Relaxed structures: I4/mmm TiAl3(001) on P213 CoSi(100)

5 cells of TiAl3(001) on 4 of CoSi(100), with [2-10] along [010]; the film is strained by +2.6% and +2.6% in the plane and −1.1% along its normal. The learned potential PET-MAD placed the film on the substrate, for up to three pairs of terminations. DFT then relaxed up to 6 Å on each side of the interface, with the rest of the substrate held and the rest of the film rigid, and the same atoms of each slab alone.

The interface (45 Al, 48 Co, 48 Si and 15 Ti atoms), relaxed in r2SCAN+rVV10:
156
Lattice="8.7518 0 0 0 8.7518 0 0 0 38.4" pbc="T T F"
Co 0.473 1.757 7.243
Co 4.849 1.757 7.243
Si 2.671 2.561 7.177
Si 7.047 2.561 7.177
Co 0.473 6.132 7.243
Co 4.849 6.132 7.243
Si 2.671 6.937 7.177
Si 7.047 6.937 7.177
Si 0.418 3.941 7.82
Si 4.794 3.941 7.82
Si 0.418 8.317 7.82
Si 4.794 8.317 7.82
Co 2.644 0.418 8.053
Co 7.02 0.418 8.053
Co 2.644 4.793 8.053
Co 7.02 4.793 8.053
Si 3.968 1.772 9.319
Si 8.344 1.772 9.319
Co 1.739 2.651 9.332
Co 6.115 2.651 9.332
Si 3.968 6.148 9.319
Si 8.344 6.148 9.319
Co 1.739 7.027 9.332
Co 6.115 7.027 9.332
Si 1.769 0.405 10.133
Si 6.145 0.405 10.133
Si 1.769 4.781 10.133
Si 6.145 4.781 10.133
Co 3.916 3.902 10.213
Co 8.292 3.902 10.213
Co 3.916 8.278 10.213
Co 8.292 8.278 10.213
Co 0.455 1.722 11.465
Co 4.831 1.722 11.465
Si 2.596 2.591 11.506
Si 6.972 2.591 11.506
Co 0.455 6.098 11.465
Co 4.831 6.098 11.465
Si 2.596 6.967 11.506
Si 6.972 6.967 11.506
Si 0.41 3.966 12.32
Si 4.786 3.966 12.32
Si 0.41 8.342 12.32
Si 4.786 8.342 12.32
Co 2.644 0.456 12.366
Co 7.019 0.456 12.366
Co 2.644 4.832 12.366
Co 7.019 4.832 12.366
Co 1.732 2.644 13.643
Co 6.108 2.644 13.643
Co 1.732 7.019 13.643
Co 6.108 7.019 13.643
Si 3.966 1.778 13.688
Si 8.342 1.778 13.688
Si 3.966 6.154 13.688
Si 8.342 6.154 13.688
Si 1.785 0.409 14.508
Si 6.149 0.411 14.502
Co 8.305 3.921 14.532
Si 1.787 4.785 14.507
Si 6.138 4.788 14.489
Co 3.906 3.917 14.559
Co 3.924 8.289 14.553
Co 8.295 8.295 14.554
Co 0.467 1.727 15.823
Co 4.828 1.712 15.837
Co 0.464 6.099 15.807
Co 4.828 6.107 15.843
Si 2.601 2.597 15.925
Si 6.994 2.599 15.853
Si 2.61 6.962 15.886
Si 6.962 6.992 15.886
Si 0.423 3.95 16.649
Co 2.648 0.446 16.74
Co 7.054 0.465 16.722
Si 4.755 3.977 16.698
Co 6.996 4.852 16.655
Si 4.77 8.315 16.708
Si 0.417 8.355 16.694
Co 2.651 4.834 16.789
Co 6.087 2.667 17.926
Co 1.691 7.027 17.995
Co 1.692 2.638 18.085
Si 8.333 6.177 18.05
Co 6.09 7.028 18.062
Si 8.337 1.738 18.244
Si 3.915 1.78 18.168
Si 3.91 6.137 18.276
Si 6.039 0.544 18.717
Co 8.184 3.953 18.725
Si 6.13 4.8 18.788
Si 1.774 0.395 18.889
Si 1.612 4.852 18.87
Co 3.953 3.899 19.015
Co 3.948 8.309 18.961
Co 8.268 8.28 18.971
Al 5.792 2.744 20.497
Al 7.556 6.174 20.587
Ti 3.058 1.776 20.735
Ti 1.47 7.075 20.655
Ti 8.633 3.591 20.821
Ti 4.913 5.568 20.823
Al 0.42 0.878 20.938
Ti 6.591 8.692 20.943
Al 2.489 4.442 21.103
Al 3.987 8.037 21.28
Al 7.532 1.851 22.928
Al 6.678 4.458 22.868
Al 0.52 5.393 22.924
Al 2.23 0.129 23.012
Al 4.92 1.056 22.97
Al 1.457 2.723 22.959
Al 4.11 3.602 22.982
Al 3.148 6.208 23.009
Al 5.832 7.053 23.01
Al 8.408 7.957 22.976
Al 6.673 0.103 25.039
Ti 5.808 2.724 25.032
Al 8.418 3.609 25.013
Ti 7.543 6.222 25.041
Ti 0.549 0.994 25.052
Al 3.176 1.87 25.064
Ti 2.288 4.49 25.064
Al 4.928 5.344 25.055
Al 1.405 7.109 25.057
Ti 4.036 7.979 25.058
Al 2.293 0.106 27.145
Al 4.921 0.981 27.148
Al 7.544 1.857 27.145
Al 1.42 2.732 27.148
Al 4.043 3.607 27.145
Al 6.671 4.482 27.148
Al 0.542 5.358 27.145
Al 3.171 6.232 27.148
Al 5.793 7.108 27.145
Al 8.422 7.983 27.148
Al 0.545 0.977 29.201
Al 5.796 2.728 29.201
Al 2.295 4.478 29.201
Al 7.546 6.228 29.201
Al 4.046 7.979 29.201
Ti 6.673 0.104 29.279
Ti 3.172 1.854 29.279
Ti 8.423 3.604 29.279
Ti 4.922 5.355 29.279
Ti 1.421 7.105 29.279
Al 2.295 0.1 31.267
Al 4.919 0.977 31.267
Al 7.546 1.851 31.267
Al 1.419 2.727 31.267
Al 4.045 3.601 31.267
Al 6.67 4.477 31.267
Al 0.544 5.351 31.267
Al 3.169 6.228 31.267
Al 5.796 7.102 31.267
Al 8.42 7.978 31.267

The strained slab of I4/mmm TiAl3(001) alone (45 Al and 15 Ti atoms), relaxed in r2SCAN+rVV10:
60
Lattice="8.7518 0 0 0 8.7518 0 0 0 24" pbc="T T F"
Al 0.538 1.024 6.773
Al 5.789 2.774 6.773
Al 2.288 4.524 6.773
Al 7.54 6.275 6.773
Al 4.039 8.025 6.772
Ti 6.664 0.148 6.854
Ti 3.163 1.899 6.854
Ti 8.415 3.649 6.854
Ti 4.914 5.399 6.854
Ti 1.413 7.15 6.854
Al 2.289 0.149 8.909
Al 4.914 1.024 8.909
Al 7.54 1.899 8.909
Al 1.413 2.774 8.909
Al 4.039 3.649 8.909
Al 6.665 4.524 8.909
Al 0.538 5.4 8.909
Al 3.164 6.275 8.909
Al 5.789 7.15 8.909
Al 8.415 8.025 8.909
Al 6.665 0.149 10.997
Al 3.164 1.899 10.997
Al 8.415 3.65 10.997
Al 4.914 5.4 10.997
Al 1.414 7.15 10.997
Ti 0.538 1.024 11.053
Ti 5.79 2.775 11.053
Ti 2.289 4.525 11.053
Ti 7.54 6.275 11.053
Ti 4.039 8.026 11.053
Al 2.288 0.15 13.126
Al 4.916 1.025 13.128
Al 7.539 1.901 13.126
Al 1.415 2.776 13.128
Al 4.038 3.651 13.126
Al 6.667 4.526 13.128
Al 0.537 5.401 13.126
Al 3.166 6.276 13.128
Al 5.788 7.152 13.126
Al 8.417 8.027 13.128
Al 0.54 1.021 15.181
Al 5.791 2.771 15.181
Al 2.291 4.522 15.181
Al 7.542 6.272 15.181
Al 4.041 8.023 15.181
Ti 6.668 0.147 15.26
Ti 3.167 1.898 15.26
Ti 8.418 3.648 15.26
Ti 4.917 5.399 15.26
Ti 1.417 7.149 15.26
Al 2.29 0.144 17.247
Al 4.915 1.02 17.247
Al 7.541 1.895 17.247
Al 1.414 2.771 17.247
Al 4.04 3.645 17.247
Al 6.665 4.521 17.247
Al 0.54 5.395 17.247
Al 3.164 6.271 17.247
Al 5.791 7.146 17.247
Al 8.415 8.022 17.247

The interface (45 Al, 48 Co, 48 Si and 15 Ti atoms), relaxed in r2SCAN+rVV10:
156
Lattice="8.7518 0 0 0 8.7518 0 0 0 38.4" pbc="T T F"
Si 2.671 2.561 7.128
Si 7.047 2.561 7.128
Si 2.671 6.937 7.128
Si 7.047 6.937 7.128
Co 0.473 1.757 7.194
Co 4.849 1.757 7.194
Co 0.473 6.132 7.194
Co 4.849 6.132 7.194
Si 0.418 3.941 7.771
Si 4.794 3.941 7.771
Si 0.418 8.317 7.771
Si 4.794 8.317 7.771
Co 2.644 0.418 8.004
Co 7.02 0.418 8.004
Co 2.644 4.793 8.004
Co 7.02 4.793 8.004
Si 3.968 1.772 9.27
Si 8.344 1.772 9.27
Co 1.739 2.651 9.283
Co 6.115 2.651 9.283
Si 3.968 6.148 9.27
Si 8.344 6.148 9.27
Co 1.739 7.027 9.283
Co 6.115 7.027 9.283
Si 1.769 0.405 10.085
Si 6.145 0.405 10.085
Si 1.769 4.781 10.085
Si 6.145 4.781 10.085
Co 3.916 3.902 10.164
Co 8.292 3.902 10.164
Co 3.916 8.278 10.164
Co 8.292 8.278 10.164
Co 0.455 1.722 11.416
Co 4.831 1.722 11.416
Co 0.455 6.098 11.416
Co 4.831 6.098 11.416
Si 2.596 2.591 11.457
Si 6.972 2.591 11.457
Si 2.596 6.967 11.457
Si 6.972 6.967 11.457
Co 2.644 0.456 12.317
Co 7.019 0.456 12.317
Si 0.41 3.966 12.271
Si 4.786 3.966 12.271
Co 2.644 4.832 12.317
Co 7.019 4.832 12.317
Si 0.41 8.342 12.271
Si 4.786 8.342 12.271
Si 3.966 1.778 13.639
Si 8.342 1.778 13.639
Co 1.732 2.644 13.594
Co 6.108 2.644 13.594
Si 3.966 6.154 13.639
Si 8.342 6.154 13.639
Co 1.732 7.019 13.594
Co 6.108 7.019 13.594
Si 6.149 0.405 14.444
Si 1.773 4.784 14.447
Si 1.781 0.409 14.457
Co 3.923 3.917 14.495
Co 8.293 3.918 14.503
Si 6.153 4.787 14.456
Co 3.909 8.293 14.51
Co 8.306 8.29 14.502
Co 0.46 1.715 15.781
Co 4.829 1.708 15.781
Si 2.615 2.579 15.83
Si 6.972 2.596 15.817
Co 0.462 6.098 15.794
Co 4.826 6.104 15.787
Si 6.989 6.959 15.829
Si 2.592 6.984 15.854
Co 7.013 0.444 16.642
Si 0.401 3.941 16.643
Si 4.774 3.957 16.624
Si 0.417 8.316 16.64
Co 2.673 0.45 16.734
Co 2.632 4.827 16.651
Co 7.042 4.826 16.706
Si 4.779 8.331 16.656
Co 6.089 2.662 17.908
Si 8.324 1.787 18.039
Co 1.728 2.623 17.979
Si 3.963 6.165 18.046
Co 1.726 7.017 18.04
Co 6.09 7.012 17.97
Si 8.317 6.131 18.125
Si 3.972 1.762 18.176
Si 6.126 0.469 18.727
Si 1.716 4.807 18.714
Si 1.629 0.459 18.783
Co 3.832 3.974 18.787
Si 6.032 4.813 18.805
Co 8.195 8.338 18.767
Co 8.336 3.882 18.978
Co 4.014 8.253 19.128
Al 1.672 2.751 20.511
Al 6.208 7.015 20.472
Al 7.758 1.757 20.636
Al 3.307 6.018 20.555
Al 4.436 3.482 20.928
Al 0.643 5.27 20.919
Al 0.018 7.931 20.931
Al 2.606 0.038 20.999
Al 5.14 0.881 20.954
Al 7.002 4.358 20.997
Ti 4.351 7.794 22.74
Ti 0.834 0.93 22.783
Ti 6.079 2.603 22.83
Ti 2.553 4.393 22.781
Ti 7.808 6.171 22.848
Al 6.954 0.009 22.875
Al 3.455 1.766 22.949
Al 8.704 3.509 22.936
Al 5.204 5.23 22.889
Al 1.694 7.01 22.913
Al 5.2 0.869 24.944
Al 7.825 1.74 24.941
Al 1.71 2.626 24.934
Al 6.954 4.383 24.949
Al 0.838 5.254 24.943
Al 3.457 6.121 24.924
Al 6.074 7.017 24.928
Al 8.706 7.878 24.941
Al 2.579 8.743 24.942
Al 4.331 3.503 24.952
Ti 3.457 1.747 27.008
Ti 8.708 3.498 27.008
Ti 5.207 5.248 27.008
Ti 1.707 6.998 27.008
Ti 6.958 8.749 27.008
Al 0.83 0.872 27.07
Al 6.081 2.622 27.07
Al 2.58 4.372 27.07
Al 7.831 6.123 27.07
Al 4.33 7.873 27.07
Al 5.205 0.87 29.193
Al 7.832 1.746 29.193
Al 1.705 2.62 29.193
Al 4.331 3.497 29.193
Al 6.956 4.37 29.193
Al 0.83 5.247 29.193
Al 3.455 6.121 29.193
Al 6.081 6.997 29.193
Al 8.706 7.871 29.193
Al 2.581 8.748 29.193
Ti 0.83 0.872 31.217
Ti 6.081 2.622 31.217
Ti 2.58 4.373 31.217
Ti 7.831 6.123 31.217
Ti 4.331 7.873 31.217
Al 3.456 1.746 31.316
Al 8.707 3.496 31.316
Al 5.207 5.247 31.316
Al 1.706 6.997 31.316
Al 6.957 8.747 31.316

The strained slab of I4/mmm TiAl3(001) alone (45 Al and 15 Ti atoms), relaxed in r2SCAN+rVV10:
60
Lattice="8.7518 0 0 0 8.7518 0 0 0 24" pbc="T T F"
Al 5.228 0.814 6.77
Al 7.854 1.69 6.769
Al 1.727 2.564 6.77
Al 4.353 3.44 6.769
Al 6.978 4.315 6.77
Al 0.852 5.19 6.77
Al 3.478 6.065 6.77
Al 6.103 6.941 6.77
Al 8.728 7.816 6.77
Al 2.602 8.691 6.77
Ti 0.852 0.815 8.724
Ti 6.103 2.565 8.724
Ti 2.602 4.315 8.724
Ti 7.853 6.066 8.724
Ti 4.353 7.816 8.724
Al 3.478 1.69 8.846
Al 8.729 3.44 8.846
Al 5.228 5.191 8.846
Al 1.727 6.941 8.846
Al 6.978 8.691 8.846
Al 5.228 0.815 10.866
Al 7.853 1.691 10.866
Al 1.727 2.566 10.866
Al 4.353 3.441 10.866
Al 6.978 4.316 10.866
Al 0.852 5.192 10.866
Al 3.477 6.066 10.866
Al 6.103 6.942 10.866
Al 8.728 7.817 10.866
Al 2.602 8.692 10.866
Ti 3.478 1.691 12.939
Ti 8.729 3.442 12.939
Ti 5.228 5.192 12.939
Ti 1.727 6.942 12.939
Ti 6.979 8.693 12.939
Al 0.851 0.816 13.002
Al 6.102 2.566 13.002
Al 2.601 4.317 13.002
Al 7.852 6.067 13.002
Al 4.351 7.817 13.002
Al 5.226 0.814 15.125
Al 7.852 1.691 15.125
Al 1.725 2.564 15.125
Al 4.352 3.441 15.125
Al 6.976 4.314 15.125
Al 0.851 5.191 15.125
Al 3.476 6.065 15.125
Al 6.102 6.941 15.125
Al 8.727 7.815 15.125
Al 2.601 8.692 15.125
Ti 0.851 0.816 17.149
Ti 6.102 2.566 17.149
Ti 2.601 4.317 17.149
Ti 7.852 6.067 17.149
Ti 4.351 7.818 17.149
Al 3.477 1.69 17.248
Al 8.728 3.44 17.248
Al 5.227 5.191 17.248
Al 1.727 6.941 17.248
Al 6.978 8.691 17.248
